Relaxed crystal structures

BaZnOSe (Cmcm), relaxed in HSEsol:
{"group": "Cmcm", "cell": {"a": 4.041, "b": 13.093, "c": 6.102}, "sites": [["Ba", "4c", 0, 0.3986, 0.25], ["Zn", "4c", 0, 0.0943, 0.25], ["O", "4a", 0, 0, 0], ["Se", "4c", 0, 0.6955, 0.25]]}

TbZnSbO (P4/nmm), relaxed in r2SCAN:
{"group": "P4/nmm", "origin": 2, "cell": {"a": 4.073, "c": 9.435}, "sites": [["Tb", "2c", 0.25, 0.25, 0.3899], ["Zn", "2a", 0.75, 0.25, 0], ["Sb", "2c", 0.25, 0.25, 0.8125], ["O", "2b", 0.75, 0.25, 0.5]]}
